Relaxed point defects in La3MnSi5 (Imma)

Each is one defect in a periodic cell, named by the atoms that it adds and removes. Nearby atoms may have rearranged, and its site needn't be the most stable one. Unless it was free, the lattice is the bulk crystal's, which may come from another functional.

One Mn vacancy (La36Mn11Si60, net moment 4.3 μB), relaxed in r2SCAN:
107
Lattice="6.5359 6.3363 7.1578 6.5359 -6.3363 7.1578 26.1523 0 -0.0078" pbc="T T T"
La 6.533 -1.052 1.662
La 19.618 -1.05 1.657
La 10.879 -1.056 1.781
La 15.274 -1.057 1.778
La 2.154 -1.033 1.814
La 23.996 -1.034 1.801
Si 4.4 1.056 3.005
Si 8.691 1.056 2.985
Mn 13.076 1.056 3.032
Si 17.461 1.056 2.978
Si 21.744 1.056 2.998
Mn 6.532 -3.167 4.12
Mn 19.612 -3.177 4.109
Mn 6.553 1.056 4.121
Mn 19.594 1.056 4.122
Si 10.926 -3.168 4.173
Si 15.222 -3.169 4.165
Si 24.016 -3.164 4.155
Si 28.3 -3.163 4.165
Si 10.931 1.056 4.169
Si 15.221 1.056 4.165
Si 23.956 1.056 4.177
Si 28.346 1.056 4.181
La 8.725 -1.056 5.379
La 17.415 -1.058 5.362
La 21.804 -1.058 5.365
La 30.504 -1.057 5.37
La 26.158 -1.03 5.412
La 26.158 3.143 5.412
La 8.725 3.169 5.379
La 17.415 3.17 5.362
La 21.804 3.17 5.365
La 30.504 3.169 5.37
La 13.07 -1.056 5.496
La 13.07 3.168 5.496
Si 6.538 -3.183 6.545
Si 15.331 -3.168 6.546
Si 19.614 -3.171 6.531
Si 23.909 -3.164 6.54
Si 6.536 1.056 6.54
Si 15.333 1.056 6.547
Si 19.617 1.056 6.538
Si 23.89 1.056 6.534
Si 28.42 1.056 6.536
Si 6.538 5.295 6.545
Si 15.331 5.28 6.546
Si 19.614 5.283 6.531
Si 23.909 5.276 6.54
Si 10.803 -3.176 6.565
Si 28.415 -3.17 6.553
Si 10.82 1.056 6.555
Si 10.803 5.288 6.565
Si 28.415 5.282 6.553
Si 23.911 -1.054 7.739
Si 28.399 -1.061 7.744
Si 23.911 3.166 7.739
Si 28.399 3.173 7.744
Si 10.799 -5.28 7.779
Si 15.327 -5.28 7.755
Si 19.609 -5.28 7.771
Si 23.891 -5.28 7.755
Si 28.418 -5.28 7.767
Si 32.688 -5.28 7.784
Si 10.808 -1.065 7.769
Si 15.326 -1.056 7.758
Si 19.609 -1.06 7.77
Si 32.687 -1.065 7.779
Si 10.808 3.177 7.769
Si 15.326 3.168 7.758
Si 19.609 3.172 7.77
Si 32.687 3.177 7.779
La 13.069 -3.172 8.82
La 26.154 -3.174 8.815
La 13.069 1.056 8.821
La 26.156 1.056 8.805
La 17.415 -3.168 8.939
La 21.81 -3.167 8.935
La 8.741 1.056 8.941
La 17.415 1.056 8.941
La 21.809 1.056 8.942
La 30.484 1.056 8.931
La 8.69 -3.191 8.971
La 30.532 -3.191 8.959
Si 10.917 -1.064 10.147
Si 15.215 -1.058 10.145
Si 24.002 -1.055 10.126
Si 28.298 -1.062 10.13
Si 10.917 3.177 10.147
Si 15.215 3.171 10.145
Si 24.002 3.167 10.126
Si 28.298 3.174 10.13
Mn 19.609 -1.058 10.191
Mn 32.696 -0.946 10.187
Mn 32.696 3.059 10.187
Mn 19.609 3.17 10.191
Mn 13.068 -1.057 11.278
Si 17.462 -1.056 11.33
Si 21.758 -1.056 11.323
Si 30.552 -1.06 11.312
Si 34.836 -1.062 11.323
Mn 26.148 -1.047 11.266
La 15.254 1.056 12.531
La 23.951 1.056 12.518
La 28.346 1.056 12.52
La 37.04 1.056 12.524
La 19.601 1.056 12.652
La 32.693 1.056 12.664
